Relaxed surfaces of Sr3ErCrO6 (R-3c)

Miller indices refer to the conventional cell with roughly a = 9.7 Å, c = 11.2 Å. A slab's termination, or an adsorbate's site, needn't be the most stable one. Unless it was free, the lattice is the bulk crystal's, which may come from another functional.

A (11-20) slab (6 Cr, 6 Er, 36 O and 18 Sr atoms), relaxed in r2SCAN:
66
Lattice="6.7563 0 0 -0.5567 9.3394 0 0 0 28.7215" pbc="T T F"
Sr 0.933 0.607 7.906
Sr 2.166 4.062 7.906
O 0.233 5.827 7.951
O 2.311 8.182 7.951
Sr 4.65 7.005 8.316
O 2.939 1.792 8.569
O 0.161 2.878 8.569
O 5.405 0.15 8.845
O 4.451 4.52 8.845
Er 4.928 2.335 9.356
Cr 6.406 4.689 9.448
Cr 2.893 9.32 9.448
Er 1.272 7.005 9.468
O 1.582 4.875 10.141
O 0.961 9.134 10.141
O 6.047 6.426 10.425
O 3.252 7.583 10.425
Sr 1.55 2.335 10.838
O 3.983 1.13 11.031
O 5.873 3.539 11.031
Sr 3.839 5.269 11.286
Sr 5.46 8.74 11.286
Sr 0.456 5.297 12.564
Sr 2.087 8.712 12.564
O 0.552 1.132 12.78
O 2.548 3.538 12.78
Sr 4.928 2.335 13.018
O 2.703 6.412 13.409
O -0.16 7.597 13.409
O 5.004 4.886 13.706
O 4.295 9.123 13.706
Er 4.65 7.005 14.34
Cr 0 0 14.361
Er 1.55 2.335 14.381
Cr 3.1 4.67 14.361
O 1.904 0.217 15.015
O 1.196 4.453 15.015
O 6.36 1.743 15.312
O 3.496 2.927 15.312
Sr 1.272 7.005 15.703
O 3.651 5.801 15.941
O 5.648 8.208 15.941
Sr 4.112 0.627 16.157
Sr 5.744 4.042 16.157
Sr 0.739 0.599 17.436
Sr 2.36 4.07 17.436
O 0.326 5.8 17.691
O 2.217 8.209 17.691
Sr 4.65 7.005 17.883
O 2.947 1.756 18.296
O 0.153 2.913 18.296
O 5.239 0.206 18.58
O 4.617 4.464 18.58
Cr 3.306 0.02 19.273
Er 4.928 2.335 19.254
Cr -0.206 4.65 19.273
Er 1.272 7.005 19.366
O 1.749 4.819 19.877
O 0.794 9.19 19.877
O 6.039 6.462 20.152
O 3.261 7.547 20.152
Sr 1.55 2.335 20.405
O 3.889 1.157 20.77
O 5.967 3.512 20.77
Sr 4.033 5.277 20.815
Sr 5.266 8.732 20.815

A (12-32) slab (8 Cr, 8 Er, 48 O and 24 Sr atoms), relaxed in r2SCAN:
88
Lattice="9.356 0 0 -0.402 11.8551 0 0 0 26.531" pbc="T T F"
Er 6.397 6.938 7.755
O 7.245 8.893 7.908
O 8.343 6.194 7.976
O 4.586 5.915 8.145
Sr 8.902 10.618 8.15
Sr 1.38 5.724 8.388
O 0.862 8.491 8.391
O 0.397 3.498 8.826
Sr 4.8 3.655 8.827
O 6.976 2.691 8.954
Cr 8.539 7.802 9.142
Cr 8.59 1.811 9.203
O 1.167 0.693 9.325
O 7.718 0.086 9.53
Sr 3.007 11.625 9.704
O 6.743 7.156 9.892
Sr 6.121 9.758 9.926
O 3.633 9.168 9.998
Sr 7.947 4.739 10.084
Er 1.633 2.666 10.343
O 2.788 4.624 10.371
O 0.329 6.764 10.449
O 8.666 9.349 10.428
O 3.801 2.024 10.51
Er 1.479 8.684 10.464
Sr 4.427 6.65 10.64
O 5.614 4.295 11.042
O 8.895 2.195 11.054
Sr 6.309 1.583 11.19
O 1.922 10.58 11.635
O 4.736 11.289 11.571
Sr 8.935 11.523 11.575
Cr 3.851 3.661 11.802
Cr 3.687 9.604 11.952
O 5.46 8.691 12.235
Sr 7.782 7.699 12.286
O 2.596 7.946 12.28
O 2.105 3.019 12.543
Sr 1.434 5.692 12.45
O 8.247 5.035 12.627
O 3.965 5.265 13.001
Sr 3.281 0.697 13.072
O 4.946 2.697 13.218
Er 6.11 4.605 13.169
O 7.48 0.623 13.313
Er 5.914 10.57 13.362
Sr 9.145 2.623 13.459
O 8.059 9.91 13.53
O 3.777 10.14 13.904
O 0.964 0.301 13.988
Sr 1.234 9.483 14.081
Sr 4.242 7.477 14.245
O 6.564 6.485 14.296
O 0.072 7.23 14.251
Cr 8.337 5.571 14.579
Cr 8.172 11.515 14.73
O 0.746 4.595 14.896
Sr 3.089 3.652 14.956
O 7.288 3.886 14.96
Sr 6.117 1.737 15.341
O 3.531 1.125 15.477
O 6.41 10.88 15.489
Sr 7.597 8.525 15.891
O 8.625 1.296 16.021
O 3.358 5.827 16.103
Er 1.189 6.491 16.067
O 2.339 8.411 16.082
Er 1.437 0.654 16.188
O -0.12 10.551 16.16
Sr 4.077 10.436 16.447
O 8.391 6.007 16.533
Sr 5.903 5.418 16.605
O 5.281 8.019 16.639
Sr 9.017 3.551 16.827
O 4.708 3.234 17.001
O 1.903 2.627 17.206
Cr 3.836 1.509 17.328
Cr 3.485 7.373 17.389
O 5.45 0.629 17.577
Sr 7.224 11.52 17.704
O 2.271 11.677 17.705
O 1.806 6.684 18.14
Sr 1.288 9.451 18.143
Sr 3.122 4.557 18.381
O 7.438 9.26 18.386
O 4.779 6.282 18.623
O 3.681 8.981 18.555
Er 5.627 8.237 18.776

A (11-23) slab (8 Cr, 8 Er, 48 O and 24 Sr atoms), relaxed in r2SCAN with the first 34 atoms held:
88
Lattice="6.7563 0 0 0.2783 15.352 0 0 0 27.1877" pbc="T T F"
Er 1.272 2.513 11.407
O 3.214 1.434 11.68
Sr 4.65 3.755 11.803
Sr 0.471 9.379 11.803
Cr 6.478 12.511 12.148
O 4.573 13.195 12.134
Sr 2.351 14.402 12.097
Sr 3.849 10.62 12.2
O 1.627 11.827 12.163
Sr 5.451 0.292 12.493
Sr 1.272 5.916 12.493
O 2.708 8.236 12.617
Er 4.65 7.157 12.89
O 2.28 3.662 13.042
O 0.916 1.254 13.223
O 6.086 11.08 13.525
Cr 2.821 1.803 13.631
O 5.658 5.273 13.556
O 6.592 7.878 13.738
O 0.263 13.685 13.706
O 4.727 2.352 14.039
O 3.641 15.296 14.22
Er 1.272 11.801 14.373
O 3.214 10.722 14.646
Sr 0.192 3.314 14.769
Sr 4.65 13.042 14.769
O 1.349 5.763 15.128
Cr 6.2 6.447 15.114
O 4.294 7.131 15.1
Sr 2.073 8.338 15.063
Sr 3.57 4.556 15.165
Sr 5.451 9.579 15.459
Sr 1.272 15.204 15.459
O 2.429 2.172 15.583
Cr 3.623 13.919 7.862
O 0.302 4.888 8.1
O 0.387 10.054 8.129
O 5.199 14.773 8.243
O 3.827 12.17 8.336
Er 1.693 8.516 8.47
O 3.657 7.568 8.677
Sr 4.904 9.945 8.821
Sr 0.427 0.22 8.867
Sr 2.487 5.051 9.028
O 1.648 2.553 9.214
Cr 6.561 3.503 9.183
O 4.672 3.906 9.211
Sr 3.863 1.565 9.269
Sr 5.672 6.299 9.499
Sr 1.457 11.818 9.454
O 2.876 14.374 9.503
O 2.594 9.716 10.023
Er 4.967 13.269 10
O 1.199 7.349 10.147
O 6.097 1.757 10.483
O 5.895 11.382 10.59
Cr 3.161 7.872 10.665
O 6.897 13.944 10.738
O 0.249 4.386 10.823
O 5.002 8.463 11.066
O 3.649 6.028 11.193
Er 4.366 1.118 15.844
O 2.271 13.004 16.002
O 0.884 10.614 16.159
O 5.801 5.023 16.42
O 5.651 14.52 16.456
O 6.708 7.649 16.568
Cr 2.77 11.145 16.596
O 6.293 1.734 16.703
O 3.331 9.356 17.125
O 4.685 11.674 17.16
O 3.018 4.414 17.465
Er 1.183 5.58 17.545
Sr 6.947 12.558 17.737
Sr 4.426 7.021 17.781
Sr 1.784 2.31 18.034
O 1.157 15.12 18.036
Cr 5.827 0.072 18.052
O 4.11 0.997 18.056
Sr 5.138 3.481 18.214
Sr 3.373 13.881 18.208
Sr 0.945 8.961 18.341
O 2.258 11.532 18.535
O 2.199 7.094 18.567
O 0.464 4.052 18.846
Er 4.138 10.337 18.789
O 5.615 14.156 19.119
O 5.494 8.905 19.161

A (12-32) slab (8 Cr, 8 Er, 48 O and 24 Sr atoms, net moment 2 μB), relaxed in r2SCAN with the first 35 atoms held:
88
Lattice="9.356 0 0 -0.402 11.8551 0 0 0 26.5982" pbc="T T F"
Sr 3.296 8.696 11.284
O 4.384 1.449 11.379
O 7.459 8.637 11.54
Er 6.514 0.787 11.559
Er 6.313 6.714 11.559
O 4.966 10.719 11.578
O 8.444 6.052 11.739
Sr -0.226 10.66 11.834
O 4.183 6.312 12.115
O 0.963 8.287 12.172
Sr 1.635 5.643 12.3
O 0.489 3.401 12.54
O 6.986 2.687 12.645
Sr 4.653 3.661 12.575
Cr 8.753 1.746 12.946
Cr 8.552 7.674 12.946
O 1.164 0.805 13.247
Sr 3.095 11.686 13.316
O 7.66 0.091 13.352
Sr 6.112 9.705 13.591
O 6.785 7.06 13.72
O 3.565 9.035 13.776
Sr 7.974 4.687 14.058
O 8.66 9.295 14.152
Er 1.635 2.705 14.332
O 2.781 4.628 14.313
Er 1.434 8.633 14.332
O 0.288 6.71 14.351
O 3.766 2.043 14.512
Sr 4.452 6.651 14.607
O 8.861 2.303 14.889
O 5.641 4.278 14.945
Sr 6.313 1.634 15.074
O 4.765 11.247 15.313
Sr 8.929 11.507 15.348
O 1.4 8.77 7.915
Sr 3.441 7.792 7.979
Sr 6.607 5.322 8.147
O 3.887 5.15 8.213
O 6.929 3.09 8.383
Sr 8.325 1.188 8.58
O 3.138 0.693 8.844
Er 1.661 4.742 8.785
O 9.015 5.629 8.754
Er 1.586 10.665 8.787
Sr 4.709 2.608 8.995
O 0.738 2.888 8.997
O 3.788 9.936 9.112
O 8.811 10.619 9.348
O 6.103 0.337 9.457
Sr 6.289 9.778 9.586
O 5.304 7.356 9.685
Sr 0.094 7.742 9.68
O 2.34 6.671 9.928
Cr 4.06 5.69 10.144
Cr 3.871 11.614 10.131
Sr 8.214 3.847 10.494
O 5.818 4.788 10.533
O 2.919 4.141 10.608
Sr 1.853 1.809 10.765
O 2.108 10.957 10.989
O 8.643 1.225 11.073
O 1.891 10.506 15.546
Cr 3.846 3.646 15.699
Cr 3.665 9.594 15.719
Sr 7.777 7.742 15.979
O 5.459 8.666 16.067
O 2.62 7.95 16.185
Sr 1.547 5.688 16.312
O 2.061 3.078 16.487
O 8.186 4.996 16.63
Sr 3.296 0.82 16.944
O 4.061 5.391 16.86
O 4.97 2.632 17.029
Er 5.985 4.488 17.093
Er 5.832 10.601 17.106
O 7.467 0.586 17.193
O 7.982 9.913 17.303
Sr 9.241 2.673 17.412
O 3.804 10.064 17.746
Sr 1.289 9.447 17.783
O 0.178 7.094 17.928
O 1.117 0.196 18.008
Sr 4.446 7.49 17.959
Cr 8.346 5.831 18.313
O 6.6 6.339 18.279
Cr 8.33 11.514 18.266
O 8.81 4.435 19.143

A (10-11) slab (4 Cr, 4 Er, 24 O and 12 Sr atoms, net moment 0.3 μB), relaxed in r2SCAN with the first 17 atoms held:
44
Lattice="6.7563 0 0 -0.2783 6.7506 0 0 0 28.2162" pbc="T T F"
O 3.363 2.57 11.53
Sr 0.993 3.614 12.202
O 4.016 6.485 12.379
O -0.015 1.349 12.699
Cr 5.921 6.17 12.987
O 5.38 4.241 13.275
O 1.07 5.856 13.595
Sr 4.371 1.976 13.772
O 2.001 3.02 14.444
Er 0.993 1.035 14.673
Sr 3.292 5.313 14.673
O 5.529 6.696 14.902
Sr -0.086 4.372 15.575
O 2.935 0.76 15.752
O 4.448 3.271 16.072
Cr 2.543 2.65 16.359
O 0.638 2.029 16.647
O 2.105 3.508 7.797
Er 1.246 1.48 7.959
Sr 3.664 5.519 8.023
O 6.38 0.084 8.187
O 3.045 0.938 8.941
Sr 0.199 4.677 8.958
O 4.704 3.665 9.316
Cr 2.828 2.985 9.599
O 0.9 2.328 9.89
O 2.432 4.829 10.237
Sr 5.442 1.214 10.317
O 6.312 5.635 11.09
Sr 2.054 0.287 11.329
Er 4.371 4.56 11.355
O 2.122 4.529 16.919
Sr 5.192 0.926 17.108
O 6.017 5.375 17.705
Er 4.047 4.326 18.068
Sr 1.575 6.736 18.139
O 3.057 2.303 18.328
Sr 0.692 3.223 18.943
O 3.864 6.287 19.038
O 6.472 0.944 19.429
Cr 5.868 5.781 19.57
O 5.203 3.859 19.832
O 0.766 5.369 20.05
Sr 4.385 1.654 20.287
